Relaxed structures from a DFT study of N on O's site in amorphous Ga-Zn oxide (Ga:Zn = 2:1)

They can include metastable forms and reference structures, such as a clean host or a free molecule. Learned potentials proposed many of the starting structures, and made any amorphous part.

A periodic cell (Ga48NO95Zn24, charge +1), relaxed in r2SCAN:
168
Lattice="12.7882 0 0 0 12.7882 0 0 0 12.7882" pbc="T T T"
O 8.482 10.543 0.044
Ga 5.611 3.402 0.133
O 8.908 6.236 0.06
O 12.459 1.555 0.189
Ga 2.386 7.667 0.219
O 5.965 5.281 0.345
Zn 7.142 6.951 0.428
Zn 5.163 9.075 0.535
O 7.057 2.379 0.626
O 1.04 6.423 0.614
O 11.144 11.91 0.604
O 3.688 0.68 0.759
Ga 0.031 12.7 0.954
Ga 11.876 3.147 1.15
O 4.125 7.5 1.146
O 10.927 9.019 1.199
Zn 2.064 4.694 1.251
O 1.597 9.029 1.285
Ga 4.304 11.803 1.296
O 8.003 0.067 1.371
O 5.797 10.721 1.48
Zn 9.98 0.336 1.578
Zn 12.613 8.116 1.553
Ga 7.573 11.047 1.561
Ga 9.624 5.909 1.675
O 4.803 3.308 1.834
O 10.398 2.162 1.926
O 0.742 3.51 1.927
O 10.789 4.578 1.954
O 7.542 7.827 2.137
Ga 7.021 1.385 2.226
Ga 3.927 1.747 2.262
Zn 6.183 4.5 2.448
Zn 9.37 8.844 2.424
O 8.146 4.974 2.584
O 5.402 0.629 2.685
O 2.721 5.686 2.795
O 3.24 11.439 2.752
O 0.415 12.581 2.765
Ga 9.449 3.442 2.878
Ga 4.143 6.848 2.9
Zn 2.559 9.519 2.853
O 9.896 7.062 3.107
O 8.394 10.375 3.061
O 0.14 7.342 3.374
O 10.251 12.451 3.43
O 7.885 2.421 3.478
O 5.656 6.016 3.508
Ga 7.436 6.644 3.492
O 2.718 1.939 3.604
O 3.985 8.522 3.651
Zn 0.917 3.002 3.762
Ga 1.868 12.023 3.836
Ga 1.407 6.114 4.019
Ga 11.878 0.052 4.087
O 1.386 10.253 4.193
Ga 11.322 7.369 4.251
O 12.281 1.811 4.432
Ga 8.918 11.58 4.356
Zn 5.522 12.462 4.357
O 7.479 12.768 4.509
O 10.998 9.16 4.626
O 9.813 3.673 4.74
O 0.474 4.694 4.733
Ga 8.182 1.565 5.149
Ga 12.664 9.927 5.121
O 7.835 6.25 5.224
O 4.997 10.884 5.226
O 2.591 6.643 5.327
Ga 4.391 9.132 5.287
Ga 3.109 1.648 5.427
O 1.97 0.138 5.466
Ga 9.369 5.296 5.544
O 12.29 11.733 5.532
O 4.869 1.118 5.604
Ga 11.037 2.447 5.58
O 11.021 6.147 5.589
O 9.805 1.117 5.919
O 5.971 8.393 6.065
O 9.327 11.142 6.063
Zn 3.096 5.007 6.23
O 2.61 3.144 6.307
Ga 12.445 5.088 6.409
O 0.112 8.675 6.447
Zn 10.133 9.412 6.411
Zn 6.349 6.33 6.567
O 7.395 2.382 6.654
O 3.32 9.026 6.768
O 11.811 3.381 6.911
Zn 1.851 7.572 6.908
Ga 5.548 11.081 6.97
Ga 0.775 12.65 6.991
Ga 5.907 1.318 7.109
O 4.878 5.202 7.101
Ga 10.334 12.311 7.222
O 9.037 4.992 7.329
N 6.194 9.293 7.275
O 1.271 5.526 7.366
O 9.335 7.946 7.411
O 11.915 0.671 7.456
O 6.621 12.429 7.537
O 3.957 11.566 7.844
O 11.009 10.562 7.922
O 1.064 11.037 7.878
Ga 8.413 3.371 7.958
O 1.959 0.95 8.096
Ga 7.744 8.559 8.136
Ga 12.645 9.515 8.1
Ga 2.698 10.171 8.098
Zn 2.041 2.902 8.162
O 11.666 5.8 8.176
Ga 9.98 6.404 8.291
O 6.745 7.019 8.445
Zn 4.9 8.273 8.387
O 4.817 1.672 8.532
Ga 11.762 2.25 8.534
O 1.47 8.646 8.701
Ga 3.545 0.328 8.776
O 9.854 2.531 8.777
O 3.527 7.001 8.77
O 9.34 12.5 8.809
Ga 4.357 5.356 8.864
Ga 0.446 5.262 9.007
O 7.2 3.734 9.232
O 0.334 3.412 9.289
O 3.103 4.072 9.347
O 11.494 8.556 9.311
Zn 7.425 11.923 9.284
O 8.321 9.86 9.362
Ga 10.227 9.925 9.611
Zn 7.233 5.608 9.74
O 3.748 9.58 9.681
Ga 9.236 1.197 9.903
Zn 6.054 2.343 9.928
O 9.121 6.242 9.922
Ga 2.589 7.993 10.083
O 11.952 1.306 10.193
O 7.374 0.947 10.317
O 5.383 5.464 10.417
O 0.93 6.219 10.459
O 3.646 12.472 10.495
Zn 12.598 8.096 10.737
O 6.348 10.895 10.695
Ga 4.513 10.868 10.821
O 10.989 10.852 11.015
Ga 3.226 3.462 11.068
O 1.959 2.193 11.309
Ga 0.132 2.427 11.269
O 4.889 2.703 11.425
Ga 9.784 7.012 11.448
O 9.442 8.804 11.354
Ga 7.646 9.618 11.35
Zn 11.238 12.732 11.401
O 1.439 8.735 11.485
O 3.534 7.369 11.563
O 9.657 1.046 11.67
Zn 2.603 0.498 11.935
O 11.532 6.951 11.949
Ga 0.061 5.678 12.025
Ga 4.595 5.967 12.024
O 6.484 8.355 12.069
O 12.273 3.967 12.161
Zn 7.854 1.02 12.264
O 3.245 4.686 12.457
Zn 1.798 10.319 12.514
O 1.207 12.061 12.527
O 3.85 10.553 12.584
Ga 10.372 10.204 12.669

A periodic cell (Ga48NO95Zn24, charge +1), relaxed in HSE06:
168
Lattice="12.7882 0 0 0 12.7882 0 0 0 12.7882" pbc="T T T"
Ga 5.602 3.4 0.132
O 8.904 6.244 0.06
O 8.479 10.54 0.053
O 12.46 1.546 0.185
Ga 2.38 7.659 0.22
O 5.947 5.281 0.334
Zn 7.136 6.95 0.425
Zn 5.161 9.082 0.526
O 7.051 2.386 0.627
O 1.043 6.41 0.598
O 11.146 11.915 0.611
O 3.699 0.675 0.765
Ga 0.032 12.697 0.958
Ga 11.868 3.137 1.141
O 4.099 7.538 1.166
O 10.921 9.033 1.197
Zn 2.055 4.703 1.254
O 1.59 9.024 1.282
Ga 4.297 11.797 1.296
O 8.002 0.073 1.37
O 5.796 10.733 1.476
Zn 9.98 0.328 1.603
Zn 12.608 8.14 1.567
Ga 7.57 11.056 1.562
Ga 9.603 5.903 1.676
O 4.805 3.297 1.829
O 10.405 2.156 1.933
O 0.726 3.511 1.919
O 10.759 4.565 1.93
O 7.546 7.812 2.142
Ga 7.02 1.39 2.219
Ga 3.934 1.739 2.266
Zn 6.162 4.508 2.443
Zn 9.356 8.838 2.411
O 8.133 4.97 2.586
O 5.411 0.638 2.694
O 3.231 11.441 2.748
O 2.715 5.697 2.798
O 0.413 12.582 2.769
Ga 9.451 3.435 2.873
Ga 4.131 6.862 2.901
Zn 2.56 9.518 2.851
O 9.902 7.059 3.094
O 8.396 10.384 3.056
O 0.129 7.333 3.374
O 10.258 12.444 3.446
O 7.899 2.407 3.473
O 5.644 6.025 3.495
Ga 7.426 6.632 3.491
O 2.727 1.95 3.601
O 3.969 8.517 3.678
Zn 0.906 3 3.751
Ga 1.86 12.013 3.837
Ga 1.399 6.115 4.02
Ga 11.884 0.05 4.095
Ga 11.314 7.362 4.246
O 1.376 10.25 4.182
O 12.277 1.806 4.436
Ga 8.922 11.575 4.361
Zn 5.535 12.468 4.368
O 7.49 12.762 4.522
O 11.015 9.146 4.647
O 9.813 3.675 4.731
O 0.473 4.695 4.732
Ga 8.189 1.56 5.145
Ga 12.671 9.925 5.131
O 7.835 6.243 5.217
O 5.005 10.884 5.235
O 2.57 6.639 5.333
Ga 4.401 9.139 5.295
Ga 3.108 1.648 5.418
O 1.971 0.14 5.456
Ga 9.367 5.292 5.537
O 12.311 11.73 5.529
O 4.865 1.117 5.608
Ga 11.034 2.449 5.572
O 11.017 6.138 5.578
O 9.806 1.124 5.918
O 5.978 8.409 6.08
O 9.347 11.144 6.063
Zn 3.097 5.006 6.221
O 2.617 3.142 6.3
Ga 12.441 5.083 6.403
Zn 10.147 9.412 6.427
O 0.129 8.699 6.471
O 7.395 2.371 6.648
Zn 6.355 6.335 6.572
O 3.333 9.028 6.775
O 11.802 3.381 6.903
Zn 1.849 7.579 6.916
Ga 5.551 11.071 6.977
Ga 0.783 12.651 6.99
Ga 5.908 1.309 7.103
O 4.871 5.216 7.102
Ga 10.337 12.311 7.231
O 9.026 4.986 7.319
N 6.203 9.287 7.264
O 1.25 5.527 7.368
O 9.336 7.946 7.423
O 11.919 0.668 7.452
O 6.615 12.423 7.538
Ga 8.411 3.363 7.947
O 11.014 10.57 7.931
O 1.079 11.048 7.887
O 3.964 11.559 7.852
O 1.972 0.948 8.085
Ga 7.749 8.567 8.139
Ga 12.661 9.539 8.116
Ga 2.707 10.169 8.101
Zn 2.039 2.902 8.152
O 11.647 5.797 8.17
Ga 9.962 6.39 8.287
O 6.751 7.028 8.445
Zn 4.912 8.271 8.393
O 4.827 1.656 8.528
Ga 11.757 2.246 8.528
O 1.489 8.665 8.717
Ga 3.549 0.324 8.772
O 9.851 2.531 8.765
O 3.532 7.007 8.785
O 9.341 12.513 8.808
Ga 4.344 5.356 8.86
Ga 0.419 5.252 8.999
O 7.206 3.728 9.22
O 0.328 3.405 9.271
O 3.11 4.061 9.346
O 11.523 8.593 9.326
Zn 7.432 11.934 9.285
O 8.332 9.855 9.368
Ga 10.234 9.931 9.619
Zn 7.236 5.601 9.727
O 3.771 9.587 9.687
Ga 9.236 1.208 9.898
Zn 6.054 2.342 9.923
O 9.125 6.244 9.924
Ga 2.623 8.021 10.093
O 11.949 1.31 10.187
O 7.382 0.956 10.318
O 5.382 5.457 10.399
O 0.898 6.192 10.458
O 3.65 12.473 10.491
Zn 12.624 8.053 10.723
O 6.358 10.898 10.695
Ga 4.528 10.882 10.821
O 10.962 10.871 11.025
Ga 3.22 3.449 11.062
O 1.952 2.187 11.306
Ga 0.127 2.419 11.268
O 4.889 2.71 11.421
Ga 9.782 7.017 11.45
O 9.439 8.806 11.359
Ga 7.652 9.623 11.355
Zn 11.23 12.747 11.413
O 1.457 8.723 11.487
O 3.539 7.353 11.574
O 9.661 1.076 11.66
Zn 2.603 0.493 11.938
O 11.527 6.944 11.944
Ga 0.042 5.666 12.028
Ga 4.585 5.938 11.995
O 6.491 8.366 12.073
O 12.266 3.954 12.158
Zn 7.867 1.043 12.264
O 3.244 4.669 12.45
Zn 1.804 10.313 12.515
O 1.214 12.055 12.546
O 3.857 10.562 12.578
Ga 10.366 10.215 12.672

A periodic cell (Ga48NO95Zn24, net moment 1 μB), relaxed in r2SCAN:
168
Lattice="12.7882 0 0 0 12.7882 0 0 0 12.7882" pbc="T T T"
O 12.465 1.536 0.135
O 8.89 6.335 0.15
O 8.491 10.552 0.063
Ga 5.664 3.453 0.185
Ga 2.349 7.67 0.165
O 5.987 5.323 0.336
Zn 5.132 9.091 0.534
O 7.064 2.334 0.596
O 1.007 6.432 0.591
Zn 7.125 6.984 0.618
O 11.159 11.901 0.619
O 3.716 0.718 0.775
Ga 0.038 12.707 0.945
Ga 11.898 3.124 1.123
O 4.086 7.479 1.09
Zn 2.025 4.691 1.222
O 1.568 9.03 1.246
O 10.918 9.027 1.23
Ga 4.321 11.838 1.326
O 7.996 0.045 1.384
O 5.788 10.717 1.508
Zn 9.966 0.286 1.599
Zn 12.585 8.101 1.56
Ga 7.571 11.026 1.582
Ga 9.598 5.82 1.736
O 10.474 2.089 1.931
O 4.934 3.324 1.914
O 0.779 3.436 1.897
O 10.872 4.546 1.911
Ga 7.013 1.391 2.212
Ga 3.974 1.796 2.278
O 7.45 7.851 2.338
O 8.254 4.703 2.417
Zn 6.363 4.581 2.53
Zn 9.337 8.771 2.455
O 5.407 0.605 2.697
Ga 9.486 3.349 2.842
O 2.631 5.672 2.776
Zn 2.501 9.541 2.827
O 3.236 11.456 2.762
O 0.408 12.615 2.758
Ga 4.033 6.838 2.85
O 9.966 7.035 3.069
O 8.401 10.35 3.074
O 5.523 6.001 3.447
O 0.152 7.378 3.4
O 7.935 2.306 3.498
O 10.236 12.431 3.457
O 2.735 1.952 3.601
O 3.9 8.526 3.592
Zn 0.903 3 3.75
Ga 1.857 12.05 3.825
Ga 6.892 7.189 3.935
Ga 1.368 6.109 4.034
Ga 11.867 0.055 4.085
O 1.34 10.288 4.157
Ga 11.318 7.364 4.253
Ga 8.913 11.54 4.381
Zn 5.529 12.439 4.371
O 12.3 1.797 4.463
O 10.978 9.154 4.642
O 7.471 12.7 4.592
O 9.856 3.638 4.706
O 0.439 4.683 4.733
O 7.749 6.035 5.122
Ga 12.641 9.935 5.106
Ga 8.181 1.508 5.175
Ga 4.547 9.041 5.215
O 5.141 10.809 5.242
O 2.579 6.623 5.325
Ga 3.107 1.654 5.42
O 6.038 7.969 5.419
O 1.967 0.148 5.462
Ga 9.34 5.265 5.452
O 12.275 11.738 5.533
O 4.861 1.108 5.613
Ga 11.036 2.438 5.586
O 10.991 6.141 5.587
O 9.811 1.099 5.948
O 9.325 11.119 6.092
Zn 3.084 4.996 6.234
O 2.595 3.136 6.313
Ga 12.409 5.087 6.413
O 0.132 8.682 6.423
Zn 10.149 9.403 6.437
Zn 6.323 6.244 6.53
O 7.393 2.41 6.637
O 3.472 8.999 6.737
O 11.803 3.374 6.922
Zn 1.882 7.577 6.886
Ga 5.547 11.169 6.998
Ga 0.778 12.662 6.986
Ga 5.886 1.393 7.12
O 4.85 5.14 7.125
Ga 10.344 12.308 7.221
O 9.051 4.98 7.28
O 1.245 5.518 7.361
O 9.32 7.951 7.415
O 11.92 0.669 7.46
O 6.611 12.528 7.566
N 6.213 9.572 7.712
O 1.095 11.033 7.831
O 3.911 11.643 7.772
Ga 8.41 3.385 7.945
O 11.039 10.575 7.925
Ga 2.744 10.181 8.029
O 1.933 0.968 8.116
Ga 12.676 9.522 8.079
Zn 2.041 2.919 8.176
O 11.64 5.802 8.185
Ga 7.75 8.58 8.161
Ga 9.939 6.378 8.27
Zn 4.902 8.259 8.257
O 6.74 7.02 8.351
O 4.784 1.734 8.543
Ga 11.753 2.246 8.534
O 1.515 8.646 8.627
O 3.542 7.022 8.742
Ga 3.532 0.364 8.781
O 9.841 2.531 8.777
O 9.346 12.49 8.809
Ga 4.34 5.364 8.878
Ga 0.427 5.265 9.004
O 7.192 3.749 9.218
O 0.325 3.413 9.293
O 11.537 8.584 9.3
Zn 7.429 11.895 9.271
O 3.079 4.098 9.377
O 8.38 9.858 9.421
Ga 10.271 9.944 9.627
Zn 7.202 5.635 9.714
O 3.712 9.652 9.666
Ga 9.219 1.19 9.892
O 9.084 6.27 9.922
Zn 6.055 2.357 9.951
Ga 2.623 8.055 10.044
O 11.958 1.298 10.179
O 7.361 0.941 10.306
O 5.376 5.505 10.416
O 0.908 6.217 10.456
O 3.687 12.511 10.496
Zn 12.593 8.064 10.734
O 6.362 10.892 10.716
Ga 4.525 10.889 10.819
O 11.02 10.86 11.039
Ga 3.252 3.489 11.096
Ga 0.161 2.423 11.231
O 1.991 2.201 11.299
O 1.435 8.756 11.439
O 9.471 8.81 11.394
Ga 7.667 9.613 11.38
Zn 11.242 12.748 11.419
O 4.923 2.763 11.464
Ga 9.74 7.009 11.483
O 3.521 7.382 11.521
O 9.646 1.032 11.657
O 11.504 6.93 11.918
Zn 2.637 0.517 11.952
Ga 0.028 5.666 12.013
Ga 4.61 6.013 12.046
O 12.293 3.946 12.136
O 6.517 8.361 12.153
Zn 7.844 0.971 12.254
O 3.254 4.72 12.477
Zn 1.804 10.326 12.492
O 1.246 12.076 12.544
O 3.859 10.581 12.586
Ga 10.382 10.191 12.685

A periodic cell (Ga48NO95Zn24, net moment 1 μB), relaxed in HSE06:
168
Lattice="12.7882 0 0 0 12.7882 0 0 0 12.7882" pbc="T T T"
O 12.464 1.531 0.134
O 8.887 6.333 0.15
O 8.488 10.555 0.068
Ga 5.662 3.459 0.189
Ga 2.346 7.664 0.166
O 5.968 5.327 0.32
Zn 5.133 9.097 0.526
O 7.06 2.341 0.599
O 1.009 6.423 0.575
Zn 7.119 6.979 0.612
O 11.161 11.907 0.624
O 3.726 0.714 0.782
Ga 0.039 12.706 0.949
Ga 11.889 3.12 1.117
O 4.064 7.515 1.108
Zn 2.016 4.703 1.228
O 1.563 9.027 1.242
O 10.915 9.042 1.227
Ga 4.316 11.833 1.326
O 7.997 0.051 1.384
O 5.789 10.73 1.503
Zn 9.968 0.282 1.618
Zn 12.584 8.125 1.575
Ga 7.569 11.036 1.582
Ga 9.583 5.814 1.737
O 10.474 2.089 1.933
O 4.942 3.313 1.916
O 0.764 3.441 1.89
O 10.849 4.536 1.895
Ga 7.013 1.393 2.207
Ga 3.983 1.788 2.283
O 7.455 7.84 2.341
O 8.245 4.695 2.418
Zn 9.329 8.77 2.442
Zn 6.355 4.564 2.561
O 5.415 0.61 2.704
Ga 9.485 3.348 2.836
O 2.627 5.686 2.78
Ga 4.028 6.85 2.849
Zn 2.505 9.54 2.825
O 3.228 11.458 2.757
O 0.407 12.62 2.76
O 9.972 7.037 3.053
O 8.404 10.361 3.068
O 5.518 6.009 3.435
O 0.141 7.369 3.402
O 7.936 2.3 3.495
O 10.245 12.427 3.47
O 2.747 1.965 3.598
O 3.883 8.52 3.618
Zn 0.893 3 3.74
Ga 1.848 12.039 3.823
Ga 6.891 7.183 3.933
Ga 1.363 6.112 4.037
Ga 11.875 0.054 4.091
O 1.322 10.284 4.136
Ga 11.309 7.355 4.249
Ga 8.918 11.538 4.383
Zn 5.543 12.443 4.381
O 12.294 1.795 4.465
O 7.482 12.699 4.599
O 9.852 3.636 4.7
O 0.442 4.685 4.733
O 10.991 9.138 4.663
O 7.75 6.028 5.114
Ga 12.646 9.932 5.112
Ga 8.186 1.508 5.171
Ga 4.558 9.04 5.221
O 5.149 10.806 5.249
O 2.558 6.619 5.335
Ga 3.107 1.652 5.412
O 6.045 7.966 5.409
O 1.968 0.148 5.45
Ga 9.336 5.256 5.451
O 12.295 11.736 5.528
O 4.856 1.105 5.617
Ga 11.032 2.439 5.58
O 10.986 6.128 5.575
O 9.811 1.105 5.947
O 9.344 11.122 6.088
Zn 3.084 4.992 6.223
O 2.603 3.131 6.307
Ga 12.405 5.08 6.407
O 0.148 8.705 6.442
Zn 6.325 6.25 6.528
Zn 10.158 9.404 6.45
O 7.392 2.4 6.633
O 3.49 9 6.746
O 11.794 3.372 6.916
Zn 1.881 7.581 6.897
Ga 5.546 11.165 7.001
Ga 0.784 12.661 6.984
Ga 5.886 1.384 7.115
O 4.842 5.154 7.123
Ga 10.343 12.31 7.227
O 9.039 4.974 7.276
O 1.225 5.514 7.364
O 9.323 7.949 7.427
O 11.923 0.664 7.456
O 6.605 12.524 7.566
N 6.229 9.574 7.711
O 1.11 11.042 7.839
O 3.917 11.636 7.78
Ga 8.408 3.377 7.938
O 11.042 10.582 7.93
Ga 2.752 10.177 8.032
O 1.944 0.965 8.104
Ga 12.691 9.545 8.091
Zn 2.037 2.918 8.168
O 11.622 5.799 8.18
Ga 7.76 8.579 8.176
Ga 9.924 6.367 8.27
Zn 4.909 8.255 8.263
O 6.741 7.027 8.351
O 4.794 1.719 8.54
Ga 11.749 2.241 8.529
O 1.533 8.665 8.639
Ga 3.535 0.36 8.777
O 9.838 2.527 8.767
O 3.54 7.023 8.755
O 9.344 12.499 8.808
Ga 4.324 5.362 8.871
Ga 0.401 5.255 8.998
O 7.199 3.742 9.212
O 0.318 3.407 9.279
O 11.564 8.621 9.314
Zn 7.432 11.908 9.273
O 3.087 4.082 9.376
O 8.392 9.848 9.431
Ga 10.279 9.954 9.631
Zn 7.203 5.627 9.703
O 3.734 9.655 9.669
Ga 9.218 1.197 9.887
O 9.083 6.275 9.925
Zn 6.052 2.358 9.95
Ga 2.648 8.073 10.053
O 11.957 1.302 10.174
O 7.368 0.95 10.308
O 5.371 5.498 10.394
O 0.879 6.193 10.453
O 3.686 12.51 10.49
Zn 12.612 8.033 10.725
O 6.37 10.892 10.712
Ga 4.537 10.899 10.817
O 10.996 10.876 11.047
Ga 3.247 3.477 11.095
Ga 0.156 2.417 11.232
O 1.984 2.197 11.3
O 1.452 8.747 11.439
O 9.469 8.81 11.407
Ga 7.673 9.618 11.385
Zn 11.235 12.762 11.43
O 4.925 2.774 11.467
Ga 9.736 7.012 11.488
O 3.525 7.37 11.53
O 9.649 1.06 11.646
O 11.498 6.923 11.911
Zn 2.637 0.513 11.956
Ga 0.012 5.657 12.015
Ga 4.6 5.986 12.015
O 12.288 3.937 12.133
O 6.524 8.372 12.157
Zn 7.857 0.996 12.255
O 3.249 4.707 12.47
Zn 1.811 10.322 12.493
O 3.867 10.591 12.579
O 1.25 12.072 12.56
Ga 10.376 10.2 12.687

A periodic cell (Ga48NO95Zn24, charge -1), relaxed in r2SCAN:
168
Lattice="12.7882 0 0 0 12.7882 0 0 0 12.7882" pbc="T T T"
O 8.511 10.536 0.109
O 12.466 1.536 0.151
Ga 5.66 3.431 0.179
O 8.897 6.268 0.161
Ga 2.352 7.669 0.175
O 5.992 5.299 0.341
Zn 5.138 9.085 0.531
O 7.046 2.292 0.586
O 1.02 6.424 0.614
Zn 7.144 6.958 0.62
O 11.162 11.896 0.624
O 3.717 0.705 0.789
Ga 0.038 12.7 0.945
Ga 11.9 3.115 1.143
O 4.091 7.465 1.1
Zn 2.038 4.685 1.242
O 1.582 9.028 1.264
O 10.947 9.036 1.282
Ga 4.319 11.823 1.344
O 7.986 0.023 1.393
O 5.782 10.695 1.542
Zn 9.954 0.271 1.593
Zn 12.604 8.099 1.588
Ga 7.565 11.004 1.606
Ga 9.603 5.8 1.76
O 10.471 2.072 1.938
O 4.926 3.307 1.909
O 0.783 3.435 1.914
O 10.879 4.528 1.947
Ga 7.009 1.37 2.216
Ga 3.974 1.78 2.292
O 7.475 7.819 2.34
O 8.257 4.681 2.429
Zn 6.364 4.559 2.513
Zn 9.348 8.762 2.476
O 5.403 0.59 2.714
O 2.634 5.664 2.799
O 3.227 11.455 2.781
O 0.402 12.63 2.763
Ga 9.487 3.328 2.861
Ga 4.034 6.837 2.868
Zn 2.508 9.536 2.857
O 9.977 7.021 3.081
O 8.392 10.328 3.1
O 5.524 5.975 3.423
O 0.156 7.366 3.424
O 7.931 2.293 3.5
O 10.231 12.413 3.454
O 2.726 1.947 3.607
O 3.894 8.515 3.623
Zn 0.896 2.994 3.768
Ga 1.842 12.05 3.834
Ga 6.895 7.152 3.929
Ga 11.856 0.054 4.086
Ga 1.368 6.094 4.058
O 1.299 10.292 4.14
Ga 11.32 7.352 4.272
Ga 8.906 11.532 4.39
Zn 5.523 12.431 4.404
O 12.288 1.794 4.476
O 7.472 12.699 4.582
O 9.851 3.619 4.726
O 10.963 9.14 4.658
O 0.425 4.673 4.753
O 7.748 6.005 5.126
Ga 12.621 9.936 5.12
Ga 8.171 1.503 5.187
Ga 4.574 9.039 5.248
O 2.572 6.603 5.348
O 5.156 10.803 5.262
Ga 3.1 1.653 5.427
O 6.031 7.926 5.384
O 1.953 0.15 5.472
Ga 9.334 5.247 5.476
O 12.259 11.741 5.539
O 4.862 1.146 5.589
Ga 11.031 2.424 5.614
O 10.983 6.131 5.603
O 9.805 1.081 5.949
O 9.326 11.105 6.094
O 2.571 3.13 6.32
Zn 3.083 4.986 6.264
Ga 12.398 5.08 6.438
O 0.126 8.675 6.425
Zn 10.126 9.382 6.454
O 7.388 2.422 6.635
Zn 6.318 6.277 6.553
O 3.421 9.024 6.715
Zn 1.901 7.596 6.891
O 11.786 3.367 6.951
Ga 5.575 11.112 7.043
Ga 0.775 12.664 7.008
Ga 5.876 1.389 7.114
O 4.843 5.145 7.141
Ga 10.338 12.293 7.22
O 9.059 4.968 7.304
O 1.233 5.5 7.384
O 11.91 0.664 7.472
O 9.292 7.974 7.465
O 6.612 12.548 7.533
O 3.895 11.674 7.739
O 1.087 11.029 7.838
O 11.053 10.566 7.924
Ga 8.402 3.378 7.962
N 6.203 9.68 7.961
Ga 2.754 10.206 8.028
O 1.919 0.973 8.142
Ga 12.682 9.507 8.087
Zn 2.034 2.926 8.193
O 11.622 5.811 8.201
Ga 7.684 8.644 8.17
Ga 9.914 6.398 8.292
Zn 4.948 8.324 8.299
O 6.78 6.993 8.353
O 4.76 1.758 8.523
Ga 11.73 2.228 8.566
O 1.507 8.63 8.636
Ga 3.536 0.365 8.78
O 9.811 2.474 8.785
O 3.585 7.078 8.759
O 9.322 12.424 8.795
Ga 4.341 5.401 8.891
Ga 0.404 5.262 9.023
O 7.19 3.736 9.241
Zn 7.364 11.709 9.205
O 0.303 3.408 9.317
O 11.538 8.582 9.317
O 3.066 4.13 9.382
O 8.431 9.844 9.523
Ga 10.295 9.967 9.629
Zn 7.204 5.632 9.719
O 3.623 9.732 9.72
Ga 9.136 1.114 9.866
Zn 6.039 2.333 9.941
O 9.1 6.235 9.958
Ga 2.635 8.095 10.056
O 11.969 1.279 10.202
O 7.302 0.889 10.289
O 5.373 5.504 10.434
O 0.896 6.201 10.477
O 3.725 12.543 10.506
Zn 12.59 8.047 10.747
Ga 4.553 10.909 10.838
O 6.385 10.928 10.871
Ga 3.248 3.506 11.095
O 11.05 10.836 11.064
Ga 0.161 2.418 11.247
O 1.993 2.213 11.317
Ga 7.691 9.602 11.416
Zn 11.216 12.735 11.421
O 4.909 2.759 11.457
Ga 9.751 6.979 11.513
O 3.525 7.391 11.529
O 1.425 8.746 11.463
O 9.489 8.773 11.497
O 9.595 0.974 11.63
Zn 2.651 0.523 11.954
Ga 0.036 5.656 12.041
O 11.515 6.921 11.959
Ga 4.615 6.02 12.065
Zn 7.786 0.898 12.231
O 12.288 3.94 12.158
O 6.528 8.338 12.175
O 3.253 4.726 12.487
Zn 1.813 10.325 12.498
O 3.858 10.583 12.607
O 1.259 12.078 12.554
Ga 10.393 10.157 12.706
